Relaxed structures: Sr3MnN3

In Sr3MnN3, every Mn atom was replaced by V, Co or Ni. Each began in the structure of Sr3MnN3, and the atoms and the lattice relaxed within its symmetry.

Sr3MnN3 (Cmcm), spin-polarized, relaxed in PBEsol (VASP):
{"group": "Cmcm", "cell": {"a": 8.61, "b": 10.573, "c": 5.359}, "sites": [["Mn", "4c", 0, 0.2972, 0.25], ["N", "4c", 0, 0.1294, 0.25], ["N", "8g", 0.1838, 0.3698, 0.25], ["Sr", "4c", 0, 0.1095, 0.75], ["Sr", "8g", 0.2055, 0.3825, 0.75]]}

Sr3MnN3 (Cmcm), spin-polarized, relaxed in N12 (VASP):
{"group": "Cmcm", "cell": {"a": 8.618, "b": 10.59, "c": 5.356}, "sites": [["Mn", "4c", 0, 0.2027, 0.75], ["N", "4c", 0, 0.3704, 0.75], ["N", "8g", 0.1833, 0.13, 0.75], ["Sr", "4c", 0, 0.3905, 0.25], ["Sr", "8g", 0.2059, 0.1179, 0.25]]}

Sr3VN3 (Cmcm), relaxed in r2SCAN (VASP):
{"group": "Cmcm", "cell": {"a": 8.901, "b": 10.884, "c": 5.421}, "sites": [["N", "4c", 0, 0.1308, 0.25], ["N", "8g", 0.1835, 0.3707, 0.25], ["Sr", "4c", 0, 0.1093, 0.75], ["Sr", "8g", 0.208, 0.384, 0.75], ["V", "4c", 0, 0.2988, 0.25]]}

Sr3VN3 (Cmcm), relaxed in N12 (VASP):
{"group": "Cmcm", "cell": {"a": 8.811, "b": 10.803, "c": 5.376}, "sites": [["N", "4c", 0, 0.1315, 0.25], ["N", "8g", 0.1836, 0.3712, 0.25], ["Sr", "4c", 0, 0.1098, 0.75], ["Sr", "8g", 0.2072, 0.3835, 0.75], ["V", "4c", 0, 0.299, 0.25]]}

Sr3CoN3 (Cmcm), spin-polarized, relaxed in PBEsol (VASP):
{"group": "Cmcm", "cell": {"a": 8.746, "b": 10.395, "c": 5.319}, "sites": [["Co", "4c", 0, 0.3022, 0.25], ["N", "4c", 0, 0.1253, 0.25], ["N", "8g", 0.1893, 0.3614, 0.25], ["Sr", "4c", 0, 0.109, 0.75], ["Sr", "8g", 0.2131, 0.3785, 0.75]]}

Sr3CoN3 (Cmcm), spin-polarized, relaxed in N12 (VASP):
{"group": "Cmcm", "cell": {"a": 8.769, "b": 10.413, "c": 5.312}, "sites": [["Co", "4c", 0, 0.3029, 0.25], ["N", "4c", 0, 0.1248, 0.25], ["N", "8g", 0.1891, 0.3609, 0.25], ["Sr", "4c", 0, 0.1094, 0.75], ["Sr", "8g", 0.2145, 0.378, 0.75]]}

Sr3NiN3 (Cmcm), spin-polarized, relaxed in PBEsol (VASP):
{"group": "Cmcm", "cell": {"a": 8.749, "b": 10.346, "c": 5.333}, "sites": [["N", "4c", 0, 0.1245, 0.25], ["N", "8g", 0.193, 0.3628, 0.25], ["Ni", "4c", 0, 0.3019, 0.25], ["Sr", "4c", 0, 0.1094, 0.75], ["Sr", "8g", 0.214, 0.3784, 0.75]]}

Sr3NiN3 (Cmcm), spin-polarized, relaxed in N12 (VASP):
{"group": "Cmcm", "cell": {"a": 8.783, "b": 10.375, "c": 5.327}, "sites": [["N", "4c", 0, 0.3764, 0.75], ["N", "8g", 0.1934, 0.1376, 0.75], ["Ni", "4c", 0, 0.1981, 0.75], ["Sr", "4c", 0, 0.3901, 0.25], ["Sr", "8g", 0.2156, 0.1217, 0.25]]}
